Relaxed structures from a DFT study of gaseous CHF3; name: trifluoromethane

They can include metastable forms and fragments. An ion may have rearranged or come apart. Learned potentials proposed many of the starting structures.

The cation of CHF3 (1 C, 3 F and 1 H atoms, charge +1, doublet), relaxed in ωB97X-D3(BJ):
5
pbc="F F F"
C -0.125 0.068 0.046
H 1.04 -0.569 -0.384
F 0.278 1.278 0.048
F -0.275 -0.497 1.179
F -0.918 -0.281 -0.889

The anion of CHF3 (1 C, 3 F and 1 H atoms, charge -1, doublet), relaxed in ωB97X-D3(BJ):
5
pbc="F F F"
C 0.186 -0.014 0.534
H -0.638 -0.082 -0.337
F 0.812 1.193 0.685
F 1.185 -0.949 0.504
F -1.546 -0.148 -1.387
